Relaxed surfaces of InSiTe3 (R-3)

Miller indices refer to the conventional cell with roughly a = 7.0 Å, c = 20.5 Å. A slab's termination, or an adsorbate's site, needn't be the most stable one. Unless it was free, the lattice is the bulk crystal's, which may come from another functional.

A (0001) slab (4 In, 4 Si and 12 Te atoms), relaxed in r2SCAN+rVV10:
20
Lattice="6.9645 0 0 -3.4823 6.0314 0 0 0 24.99" pbc="T T F"
Te 2.373 0.001 6.935
Te 5.777 2.055 6.935
Te 2.297 3.975 6.935
Si 0 0 7.705
In 3.482 2.01 8.842
In 0 4.021 8.84
Si 0 0 10.017
Te 1.19 2.066 10.761
Te -2.288 3.968 10.761
Te 1.098 6.029 10.761
Te 2.288 0.053 14.229
Te 5.775 1.955 14.229
Te 2.384 4.024 14.229
Si 0 4.021 14.973
In 0 0 16.15
In 3.482 2.01 16.148
Si 0 4.021 17.286
Te 4.668 0.046 18.055
Te 1.188 1.966 18.055
Te 4.591 4.02 18.055

A (10-17) slab (8 In, 8 Si and 24 Te atoms), relaxed in r2SCAN+rVV10:
40
Lattice="6.9645 0 0 -3.4823 15.6693 0 0 0 27.4851" pbc="T T F"
Te 1.452 3.195 7.018
Te 4.859 5.429 7.692
Si 0.22 4.858 8.432
Te 1.32 7.112 8.736
In 3.57 3.151 8.871
Te 4.73 9.024 9.647
Te 5.659 1.721 10.127
Si -0.062 3.868 10.502
In 3.54 6.416 10.451
Te 1.153 10.83 10.586
In 0.071 8.155 11.311
Si 3.531 10.515 11.279
Te 2.275 3.662 11.39
Te -2.292 12.716 11.581
Te -1.186 5.509 12.06
Te 1.169 14.387 12.531
Te 2.316 7.274 13.045
In -0.01 11.766 13.237
Si 3.507 9.458 13.337
Te 1.065 0.578 13.513
Te -1.065 9.092 13.972
Si 3.457 0.212 14.149
In 3.493 13.574 14.248
Te 4.648 2.396 14.44
Te 2.313 10.952 14.954
Te 1.186 4.161 15.425
Te -1.19 12.624 15.904
Te 4.689 6.008 16.095
In -0.071 1.515 16.174
Si -0.049 14.825 16.206
Te 2.329 14.509 16.899
In 3.424 3.254 17.034
Si 0.062 5.802 16.983
Te 1.305 7.949 17.358
Te 2.234 0.646 17.838
In 3.394 6.519 18.614
Te 5.645 2.558 18.749
Si -0.22 4.812 19.053
Te 2.105 4.241 19.793
Te 5.512 6.475 20.467

A (0001) slab (6 In, 6 Si and 18 Te atoms), relaxed in r2SCAN+rVV10 with the first 10 atoms held:
30
Lattice="6.9645 0 0 -3.4823 6.0314 0 0 0 31.8797" pbc="T T F"
Te 2.291 0.047 14.06
Te 5.778 1.961 14.06
Te 2.377 4.024 14.06
Si 0 4.021 14.792
In 0 0 15.938
In 3.482 2.01 15.942
Si 0 4.021 17.088
Te 4.668 0.05 17.82
Te 1.191 1.964 17.82
Te 4.587 4.018 17.82
Te 2.373 0 6.757
Te -1.186 2.055 6.757
Te 2.296 3.977 6.757
Si 0 0 7.528
In 3.482 2.01 8.659
In 0 4.021 8.661
Si 0 0 9.841
Te 1.191 2.066 10.582
Te -2.288 3.967 10.582
Te 1.097 6.03 10.582
Te -1.097 2.012 21.298
Te 2.288 4.075 21.298
Te -1.191 5.976 21.298
Si 3.482 2.01 22.039
In 0 0 23.22
In 0 4.021 23.218
Si 3.482 2.01 24.351
Te 1.11 2.01 25.123
Te -2.296 4.065 25.123
Te 1.186 5.987 25.123
